Relaxed structures from a DFT study of Cl on O's site in amorphous In-Ga oxide (In:Ga = 1:5)

They can include metastable forms and reference structures, such as a clean host or a free molecule. Learned potentials proposed many of the starting structures, and made any amorphous part.

A periodic cell (ClGa60In12O107, charge +1), relaxed in r2SCAN:
180
Lattice="12.9408 0 0 0 12.9408 0 0 0 12.9408" pbc="T T T"
Ga 6.024 5.411 0.155
O 9.567 12.27 0.16
Ga 10.063 1.109 0.323
O 8.372 1.987 0.287
In 12.175 8.22 0.263
O 6.039 8.569 0.277
O 5.766 1.983 0.395
O 2.869 2.26 0.442
Ga 5.125 10.278 0.449
Ga 7.869 8.321 0.469
O 8.566 9.971 0.649
Ga 9.07 3.716 0.834
In 2.742 0.241 0.858
O 7.292 4.283 0.869
O 6.516 11.544 0.899
O 1.12 8.493 0.995
Ga 5.633 0.199 1.105
O 11.761 0.515 1.113
O 0.194 3.372 1.167
O 0.044 6.16 1.211
O 10.481 2.636 1.334
O 11.817 10.8 1.423
Ga 1.988 6.835 1.54
O 10.573 8.241 1.548
O 1.407 11.828 1.498
Ga 1.974 3.392 1.594
O 2.782 5.063 1.686
O 5.428 6.088 1.808
Ga 6.74 2.655 1.912
O 8.047 7.171 1.878
In 2.267 9.982 1.86
Ga 12.101 2.137 2.123
Cl 10.323 5.253 2.175
In 9.934 10.206 2.183
O 4.431 10.471 2.232
Ga 12.717 12.321 2.273
O 4.241 0.213 2.377
O 6.936 0.836 2.44
O 3.126 8.063 2.72
O 0.631 1.123 2.803
Ga 4.315 4.938 2.764
O 5.177 3.262 2.943
O 8.241 3.18 2.99
Ga 12.441 6.022 3.035
Ga 6.614 6.96 2.985
Ga 9.663 7.407 3.007
O 2.125 3.194 3.438
O 9.669 11.93 3.392
O 1.285 6.525 3.502
Ga 7.944 12.701 3.538
Ga 4.419 9.131 3.569
Ga 4.895 12.011 3.729
O 6.103 8.495 3.832
O 9.171 9.054 3.793
O 1.287 9.732 3.792
O 11.243 2.211 3.9
O 11.397 7.266 3.96
O 6.708 11.434 3.976
O 12.396 11.856 4.078
Ga 9.444 2.314 4.168
O 12.742 4.582 4.198
Ga 1.564 1.605 4.349
O 8.653 6.338 4.309
Ga 1.714 4.8 4.448
O 3.542 5.247 4.419
O 6.064 5.812 4.377
Ga 1.858 8.073 4.422
Ga 4.738 2.326 4.528
In 7.544 4.425 4.563
O 4.103 10.62 4.681
O 8.516 0.906 4.931
In 7.509 9.728 4.939
Ga 1.021 11.23 4.878
O 4.851 0.516 4.981
Ga 10.755 11.518 4.986
O 2.038 12.823 4.95
Ga 12.108 3.181 5.236
O 3.525 8.252 5.316
O 9.235 3.654 5.423
O 6.2 3.01 5.474
Ga 11.845 8.222 5.455
O 3.185 2.27 5.594
In 4.594 6.509 5.66
O 0.672 2.318 5.824
O 11.626 10.013 5.837
O 0.589 7.591 5.927
O 9.048 10.911 5.929
Ga 8.927 6.91 5.991
Ga 3.334 0.383 6.232
O 1.606 4.872 6.351
O 7.54 8.03 6.369
Ga 3.734 10.036 6.409
O 1.759 10.495 6.359
O 10.702 12.86 6.384
Ga 8.763 12.663 6.519
Ga 6.78 1.813 6.713
O 10.448 7.766 6.709
O 6.925 12.903 6.668
O 11.351 3.394 6.87
O 5.875 9.995 6.883
Ga 2.068 3.069 7.105
Ga 0.727 6.224 7.249
O 3.982 11.848 7.161
Ga 9.542 3.765 7.299
O 9.125 5.62 7.317
Ga 5.75 11.785 7.539
O 8.103 2.687 7.736
O 4.459 6.517 7.666
In 10.444 9.725 7.657
O 2.608 1.175 7.91
Ga 7 8.898 7.905
O 3.707 3.544 8.015
O 3.185 9.128 7.976
Ga 1.517 9.943 8.059
Ga 10.882 12.851 8.248
O 5.769 1.837 8.264
O 12.075 6.099 8.349
O 8.453 9.901 8.434
Ga 10.272 6.563 8.472
O 9.005 12.815 8.45
Ga 12.078 3.048 8.56
O 0.927 3.412 8.643
O 12.902 9.168 8.615
Ga 4.546 4.963 8.702
O 1.624 6.814 8.746
Ga 3.34 7.506 8.943
O 11.149 11.193 8.949
O 11.883 1.206 8.999
Ga 4.137 1.945 9.13
O 10.44 3.728 9.133
O 6.377 4.73 9.062
Ga 6.941 2.929 9.277
O 1.429 11.368 9.282
O 6.309 11.674 9.252
Ga 2.193 0.061 9.436
O 6.584 7.832 9.359
Ga 8.127 11.497 9.418
O 10.504 8.24 9.464
O 3.995 0.149 9.871
O 9.055 5.983 9.905
Ga 7.201 6.138 9.932
In 12.847 7.422 9.854
O 3.901 5.949 10.091
In 12.684 10.56 10.294
Ga 1.422 3.097 10.475
O 3.59 8.493 10.518
O 1.224 1.137 10.61
O 8.164 2.829 10.642
O 3.27 2.853 10.565
O 5.7 2.335 10.781
Ga 9.971 3.093 10.778
Ga 12.299 1.102 10.891
Ga 9.696 9.158 10.912
Ga 5.304 12.217 10.905
O 12.471 3.114 11.002
O 8.619 10.648 10.974
In 5.553 8.426 11.148
O 0.698 8.769 11.287
O 10.534 1.476 11.48
Ga 9.885 6.202 11.54
O 5.613 10.488 11.525
O 12.316 12.245 11.497
O 7.086 12.865 11.49
O 1.527 4.672 11.573
O 11.734 6.556 11.611
Ga 3.17 5.474 11.711
O 6.554 6.422 11.652
Ga 7.148 1.748 11.849
O 11.212 9.778 11.832
O 9 7.769 11.978
Ga 2.428 8.632 11.998
Ga 4.34 2.647 12.132
O 9.997 4.454 12.195
O 4.536 4.483 12.512
In 12.577 4.678 12.556
Ga 7.919 11.47 12.586
O 4.386 12.78 12.576
O 2.826 6.958 12.736
Ga 11.233 11.505 12.764
O 3.265 9.963 12.919

A periodic cell (ClGa60In12O107, charge +1), relaxed in HSE06:
180
Lattice="12.9408 0 0 0 12.9408 0 0 0 12.9408" pbc="T T T"
O 9.582 12.279 0.136
Ga 6.035 5.413 0.166
In 12.187 8.203 0.243
O 6.052 8.583 0.244
Ga 10.072 1.116 0.318
O 8.379 1.988 0.281
O 5.765 1.967 0.411
Ga 5.114 10.281 0.429
O 2.882 2.244 0.464
Ga 7.873 8.331 0.465
O 8.597 9.97 0.643
Ga 9.072 3.72 0.799
In 2.784 0.231 0.882
O 7.296 4.268 0.862
O 6.528 11.517 0.884
O 1.103 8.485 1.019
Ga 5.663 0.177 1.107
O 11.758 0.528 1.123
O 0.197 3.367 1.165
O 0.041 6.146 1.208
O 10.47 2.645 1.332
O 11.821 10.824 1.414
Ga 1.981 6.832 1.544
O 10.608 8.236 1.546
O 1.433 11.848 1.531
Ga 1.972 3.382 1.6
O 2.779 5.055 1.693
O 5.463 6.063 1.842
In 2.261 9.976 1.847
Ga 6.746 2.644 1.918
O 8.048 7.184 1.872
Ga 12.088 2.15 2.127
Cl 10.312 5.249 2.176
In 9.963 10.19 2.171
O 4.42 10.456 2.213
Ga 12.723 12.334 2.274
O 4.281 0.194 2.385
O 6.977 0.819 2.417
O 3.123 8.059 2.721
O 0.599 1.135 2.831
Ga 4.313 4.928 2.76
O 8.211 3.182 3.022
O 5.184 3.257 2.965
Ga 12.439 6.023 3.031
Ga 6.649 6.947 3.024
Ga 9.669 7.4 2.989
O 2.12 3.189 3.443
O 9.674 11.894 3.391
O 1.282 6.526 3.499
Ga 4.427 9.127 3.549
Ga 7.965 12.69 3.532
Ga 4.907 12.008 3.749
O 6.115 8.504 3.812
O 9.184 9.049 3.77
O 1.314 9.741 3.788
O 11.221 2.246 3.902
O 11.387 7.252 3.962
O 6.719 11.438 3.985
O 12.407 11.838 4.075
Ga 9.427 2.33 4.184
O 12.744 4.586 4.193
O 8.623 6.346 4.296
Ga 1.548 1.61 4.361
Ga 1.71 4.799 4.443
O 3.539 5.24 4.412
O 6.068 5.829 4.433
Ga 1.864 8.078 4.409
Ga 4.732 2.324 4.546
In 7.509 4.411 4.582
O 4.119 10.606 4.675
O 8.539 0.888 4.919
In 7.532 9.722 4.901
Ga 1.038 11.23 4.872
O 4.833 0.515 4.987
Ga 10.763 11.516 4.979
O 2.027 12.835 4.963
Ga 12.103 3.194 5.234
O 3.525 8.243 5.31
O 9.194 3.657 5.444
O 6.186 2.998 5.5
Ga 11.832 8.216 5.453
O 3.176 2.271 5.604
In 4.557 6.496 5.664
O 0.665 2.335 5.828
O 11.597 10.001 5.831
O 0.578 7.592 5.912
O 9.035 10.908 5.924
Ga 8.913 6.911 5.978
Ga 3.323 0.385 6.238
O 1.599 4.881 6.346
O 7.556 8.065 6.355
Ga 3.748 10.033 6.409
O 1.766 10.497 6.358
O 10.698 12.843 6.377
Ga 8.757 12.66 6.509
O 10.43 7.773 6.7
O 6.923 12.925 6.683
Ga 6.77 1.829 6.758
O 11.334 3.398 6.862
O 5.849 9.996 6.909
Ga 2.065 3.082 7.105
Ga 0.722 6.239 7.238
O 3.986 11.852 7.154
Ga 9.531 3.78 7.31
O 9.128 5.636 7.313
Ga 5.75 11.788 7.54
In 10.391 9.74 7.626
O 4.45 6.505 7.664
O 8.091 2.709 7.761
O 2.617 1.172 7.921
Ga 6.988 8.9 7.894
O 3.692 3.549 8.029
O 3.187 9.121 7.971
Ga 1.534 9.954 8.061
Ga 10.884 12.837 8.235
O 5.76 1.862 8.299
O 12.072 6.13 8.339
O 8.43 9.909 8.427
O 9.014 12.797 8.437
Ga 12.07 3.034 8.541
Ga 10.271 6.593 8.458
O 0.915 3.4 8.638
O 12.938 9.17 8.637
Ga 4.545 4.962 8.708
O 1.62 6.813 8.738
Ga 3.333 7.498 8.936
O 11.159 11.174 8.911
O 11.866 1.202 8.992
Ga 4.117 1.947 9.135
O 10.445 3.724 9.129
O 6.372 4.742 9.081
Ga 6.932 2.947 9.307
O 1.432 11.37 9.287
O 6.312 11.709 9.252
Ga 2.195 0.059 9.446
O 6.585 7.835 9.356
O 10.494 8.26 9.449
Ga 8.121 11.498 9.415
In 12.855 7.428 9.846
O 3.991 0.158 9.895
O 9.057 6.002 9.897
Ga 7.205 6.15 9.939
O 3.882 5.937 10.088
In 12.678 10.558 10.277
Ga 1.42 3.095 10.468
O 3.595 8.468 10.517
O 1.216 1.141 10.595
O 3.269 2.843 10.58
O 8.172 2.808 10.643
O 5.709 2.36 10.815
Ga 9.974 3.094 10.771
Ga 12.298 1.105 10.88
Ga 9.703 9.161 10.912
Ga 5.304 12.217 10.91
O 12.48 3.118 11.009
O 8.618 10.647 10.966
In 5.555 8.432 11.134
O 0.694 8.754 11.296
O 10.549 1.49 11.483
Ga 9.896 6.208 11.525
O 5.58 10.481 11.5
O 12.308 12.242 11.473
O 7.078 12.863 11.507
O 1.537 4.661 11.574
O 11.744 6.552 11.602
Ga 3.171 5.474 11.714
O 6.55 6.419 11.654
O 11.222 9.78 11.821
Ga 7.15 1.744 11.858
O 9.011 7.771 11.976
Ga 2.429 8.62 11.985
Ga 4.346 2.662 12.148
O 9.985 4.462 12.176
O 4.538 4.496 12.527
In 12.603 4.674 12.551
Ga 7.939 11.47 12.586
O 4.397 12.734 12.603
O 2.803 6.951 12.736
Ga 11.24 11.506 12.751
O 3.25 9.946 12.913

A periodic cell (ClGa60In12O107, charge -1), relaxed in r2SCAN:
180
Lattice="12.9408 0 0 0 12.9408 0 0 0 12.9408" pbc="T T T"
Ga 5.99 5.378 0.133
O 9.555 12.296 0.185
O 8.381 2.034 0.258
In 11.889 7.991 0.314
O 6.028 8.593 0.34
Ga 10.048 1.113 0.383
O 5.768 2.008 0.388
O 2.842 2.253 0.421
Ga 5.068 10.262 0.457
Ga 7.891 8.371 0.558
O 8.505 10.053 0.747
In 2.706 0.243 0.86
Ga 9.091 3.733 0.874
O 7.29 4.306 0.862
O 6.437 11.565 0.876
O 0.866 8.416 1.026
Ga 5.604 0.233 1.077
O 11.773 0.532 1.111
O 0.113 3.289 1.066
O 12.924 5.994 1.193
Ga 1.831 6.799 1.446
Ga 1.888 3.396 1.516
O 11.764 10.846 1.531
O 1.367 11.821 1.463
O 10.331 2.522 1.606
O 2.711 5.06 1.603
O 5.316 6.089 1.743
O 10.367 8.306 1.684
In 2.095 9.913 1.763
Ga 6.718 2.681 1.911
O 7.973 7.189 1.978
Ga 12.091 2.121 2.152
O 4.326 10.503 2.194
Cl 10.238 5.247 2.284
In 9.873 10.265 2.278
Ga 12.705 12.337 2.296
O 4.221 0.243 2.36
O 6.926 0.852 2.427
Ga 4.224 4.919 2.696
O 3.033 8.089 2.666
O 0.68 1.133 2.771
O 5.129 3.271 2.906
Ga 6.436 7.02 2.902
O 8.175 3.216 3.005
Ga 12.38 5.981 3.04
Ga 9.576 7.45 3.174
O 2.077 3.24 3.381
O 1.241 6.493 3.443
O 9.662 12.031 3.403
Ga 4.316 9.18 3.527
Ga 7.91 12.72 3.575
Ga 4.886 12.03 3.692
O 1.255 9.768 3.781
O 11.426 7.326 3.903
O 5.974 8.495 3.877
O 9.073 9.111 3.881
O 11.292 2.144 3.957
O 6.678 11.431 3.95
Ga 9.467 2.309 4.054
O 12.376 11.959 4.108
Ga 1.593 1.627 4.326
O 12.703 4.585 4.257
O 6.093 5.84 4.318
Ga 1.816 8.069 4.343
Ga 1.705 4.822 4.408
O 3.539 5.313 4.363
Ga 4.775 2.364 4.515
O 8.802 6.323 4.534
In 7.622 4.523 4.559
O 4.093 10.658 4.667
O 8.48 0.979 4.932
Ga 0.957 11.246 4.89
O 2.046 12.834 4.935
O 4.876 0.545 4.954
In 7.444 9.723 5.038
Ga 10.729 11.54 5.03
Ga 12.113 3.15 5.277
O 9.323 3.653 5.339
O 3.475 8.282 5.276
Ga 11.858 8.312 5.387
O 3.202 2.295 5.539
O 6.231 3.071 5.455
In 4.64 6.586 5.594
O 0.715 2.328 5.817
O 0.614 7.644 5.835
O 11.715 10.111 5.833
O 8.998 11 5.864
Ga 3.363 0.373 6.193
Ga 9.067 6.871 6.247
O 1.663 4.889 6.302
Ga 3.663 10.061 6.363
O 1.755 10.566 6.369
O 10.696 12.912 6.397
O 7.56 7.909 6.451
Ga 8.759 12.702 6.522
O 10.521 7.895 6.593
Ga 6.801 1.833 6.665
O 6.917 12.925 6.666
O 11.359 3.231 6.934
O 6.021 9.987 6.866
Ga 2.111 3.104 7.058
Ga 0.752 6.262 7.135
O 4.035 11.833 7.124
Ga 9.565 3.689 7.176
O 9.292 5.517 7.51
Ga 5.796 11.751 7.537
O 4.496 6.526 7.616
O 8.141 2.671 7.7
O 2.669 1.153 7.871
Ga 7.121 8.868 7.942
O 3.196 9.155 7.947
In 10.665 9.543 7.853
O 3.759 3.551 7.963
Ga 1.507 9.94 8.047
O 12.109 6.1 8.08
O 5.817 1.878 8.242
Ga 10.874 12.814 8.246
O 8.575 9.882 8.437
O 12.849 9.21 8.501
O 9.004 12.829 8.457
Ga 12.147 2.958 8.625
O 0.992 3.36 8.61
O 1.625 6.907 8.63
Ga 4.609 4.973 8.663
Ga 3.361 7.495 8.886
O 11.871 1.149 9.036
Ga 10.53 5.7 8.994
O 11.158 11.207 9.026
Ga 4.166 1.932 9.055
O 6.437 4.766 9.071
O 10.514 3.758 9.194
Ga 6.983 2.959 9.263
O 1.445 11.339 9.291
O 6.358 11.629 9.253
Ga 2.251 0.016 9.406
O 6.67 7.824 9.395
Ga 8.188 11.458 9.396
In 12.784 7.437 9.715
O 10.62 8.277 9.659
O 4.063 0.121 9.798
O 3.8 5.877 10.018
Ga 7.298 6.146 10.019
O 9.092 5.871 10.231
Ga 1.484 3.017 10.446
In 12.688 10.548 10.358
O 3.321 2.783 10.514
O 3.71 8.443 10.461
O 1.276 1.066 10.58
O 8.236 2.788 10.593
O 11.725 5.875 10.711
O 5.757 2.386 10.774
Ga 12.329 1.049 10.916
O 12.529 3.006 10.877
Ga 10.005 3.133 10.881
Ga 5.327 12.221 10.898
Ga 9.704 9.2 10.988
O 8.61 10.699 11.008
O 0.777 8.786 11.081
In 5.657 8.432 11.173
O 5.54 10.493 11.537
O 7.059 12.89 11.521
O 10.59 1.514 11.57
O 1.565 4.52 11.623
O 6.417 6.401 11.632
O 12.362 12.243 11.574
Ga 3.147 5.445 11.681
Ga 7.173 1.774 11.83
Ga 10.144 6.42 11.778
Ga 2.453 8.614 11.83
O 8.755 7.881 11.92
O 11.212 9.849 11.915
Ga 4.34 2.601 12.11
O 10.145 4.394 12.329
In 12.525 4.614 12.409
O 4.503 4.448 12.492
O 4.343 12.88 12.524
O 2.688 6.947 12.647
Ga 7.904 11.5 12.615
Ga 11.239 11.515 12.837
O 3.191 9.898 12.887

A periodic cell (ClGa60In12O107, charge -1), relaxed in HSE06:
180
Lattice="12.9408 0 0 0 12.9408 0 0 0 12.9408" pbc="T T T"
Ga 5.998 5.383 0.136
O 9.566 12.308 0.162
O 8.381 2.038 0.257
In 11.881 7.97 0.317
O 6.033 8.604 0.31
Ga 10.052 1.122 0.372
O 5.761 1.989 0.399
O 2.856 2.233 0.436
Ga 5.054 10.267 0.435
Ga 7.885 8.38 0.554
O 8.538 10.047 0.739
Ga 9.093 3.742 0.847
In 2.745 0.224 0.878
O 7.29 4.295 0.854
O 6.454 11.538 0.859
O 0.848 8.408 1.031
Ga 5.63 0.207 1.078
O 11.765 0.538 1.121
O 0.122 3.284 1.06
O 12.922 5.98 1.2
Ga 1.818 6.794 1.443
Ga 1.892 3.384 1.515
O 11.764 10.867 1.533
O 1.386 11.839 1.498
O 10.338 2.545 1.571
O 2.708 5.052 1.608
O 10.4 8.301 1.712
In 2.079 9.908 1.747
O 5.335 6.074 1.76
Ga 6.725 2.665 1.91
O 7.966 7.208 1.981
Ga 12.079 2.133 2.147
O 4.312 10.494 2.17
Cl 10.224 5.255 2.273
In 9.89 10.247 2.277
Ga 12.703 12.348 2.307
O 4.255 0.229 2.365
O 6.96 0.835 2.408
Ga 4.223 4.909 2.69
O 3.021 8.092 2.659
O 0.642 1.145 2.803
O 5.139 3.269 2.922
Ga 6.44 7.023 2.919
O 8.16 3.217 3.02
Ga 12.376 5.98 3.043
Ga 9.572 7.446 3.178
O 2.08 3.233 3.38
O 1.239 6.491 3.444
O 9.664 12 3.399
Ga 4.31 9.185 3.505
Ga 7.924 12.703 3.571
Ga 4.892 12.035 3.711
O 1.273 9.777 3.776
O 11.261 2.182 3.948
O 11.415 7.304 3.923
O 5.969 8.512 3.857
O 9.066 9.106 3.875
O 6.674 11.436 3.957
Ga 9.442 2.319 4.077
O 12.375 11.939 4.114
O 12.706 4.581 4.247
Ga 1.582 1.634 4.334
Ga 1.812 8.074 4.33
Ga 1.703 4.82 4.399
O 3.539 5.305 4.356
O 6.096 5.866 4.352
Ga 4.772 2.37 4.532
O 8.797 6.311 4.535
In 7.599 4.524 4.559
O 4.088 10.653 4.655
O 8.49 0.96 4.92
Ga 0.971 11.254 4.877
O 2.04 12.847 4.944
O 4.858 0.552 4.961
In 7.444 9.72 5.027
Ga 10.718 11.53 5.034
Ga 12.106 3.156 5.27
O 3.47 8.278 5.264
O 9.274 3.649 5.361
Ga 11.844 8.302 5.397
O 3.196 2.302 5.549
O 6.224 3.07 5.473
In 4.606 6.578 5.592
O 0.709 2.345 5.817
O 0.608 7.647 5.824
O 11.675 10.093 5.838
O 8.966 11.016 5.841
Ga 3.358 0.375 6.199
Ga 9.07 6.866 6.244
O 1.657 4.901 6.293
Ga 3.643 10.066 6.349
O 7.578 7.917 6.447
O 1.745 10.575 6.367
O 10.686 12.897 6.396
Ga 8.748 12.704 6.516
O 10.52 7.884 6.61
O 6.91 0.017 6.688
Ga 6.788 1.858 6.708
O 11.344 3.233 6.923
O 6.052 9.993 6.864
Ga 2.11 3.124 7.051
Ga 0.75 6.276 7.129
O 4.045 11.826 7.109
Ga 9.553 3.694 7.185
O 9.303 5.518 7.512
Ga 5.805 11.745 7.529
O 4.485 6.518 7.609
O 8.132 2.687 7.728
O 2.684 1.14 7.88
Ga 7.142 8.872 7.935
O 3.188 9.154 7.933
In 10.68 9.526 7.871
O 3.743 3.56 7.976
Ga 1.505 9.945 8.046
O 12.114 6.112 8.079
Ga 10.872 12.801 8.237
O 5.807 1.916 8.277
O 8.595 9.879 8.432
O 9.008 12.81 8.449
O 12.855 9.209 8.5
Ga 12.143 2.943 8.605
O 0.985 3.345 8.601
O 1.619 6.916 8.623
Ga 4.609 4.976 8.666
Ga 3.353 7.493 8.875
O 11.854 1.147 9.029
Ga 10.545 5.69 8.99
O 11.18 11.202 9.014
Ga 4.147 1.934 9.057
O 6.434 4.785 9.087
O 10.526 3.757 9.191
O 6.367 11.634 9.245
Ga 6.977 2.984 9.294
O 1.448 11.335 9.293
Ga 2.26 0.007 9.412
O 6.686 7.836 9.396
Ga 8.192 11.446 9.389
In 12.784 7.443 9.714
O 10.639 8.295 9.684
O 4.065 0.126 9.819
O 3.782 5.869 10.011
Ga 7.311 6.162 10.025
O 9.106 5.89 10.22
Ga 1.482 3.01 10.437
In 12.69 10.55 10.36
O 3.322 2.772 10.527
O 3.715 8.421 10.455
O 1.27 1.067 10.554
O 8.245 2.782 10.598
O 11.744 5.869 10.7
O 5.769 2.42 10.808
Ga 12.329 1.05 10.903
O 12.536 3.001 10.88
Ga 10.012 3.135 10.876
Ga 5.332 12.211 10.899
Ga 9.719 9.207 11.016
O 8.606 10.692 11.004
O 0.785 8.792 11.06
In 5.656 8.434 11.158
O 5.51 10.479 11.514
O 7.051 12.889 11.531
O 10.598 1.524 11.565
O 1.567 4.507 11.62
O 6.42 6.404 11.632
O 12.368 12.248 11.568
Ga 3.138 5.445 11.676
Ga 7.176 1.769 11.835
Ga 10.169 6.429 11.761
Ga 2.451 8.605 11.815
O 8.774 7.879 11.934
O 11.225 9.867 11.919
Ga 4.347 2.625 12.123
O 10.148 4.406 12.312
In 12.537 4.604 12.404
O 4.5 4.467 12.499
O 2.662 6.94 12.639
Ga 7.925 11.498 12.614
O 4.354 12.811 12.555
Ga 11.251 11.529 12.839
O 3.172 9.883 12.88
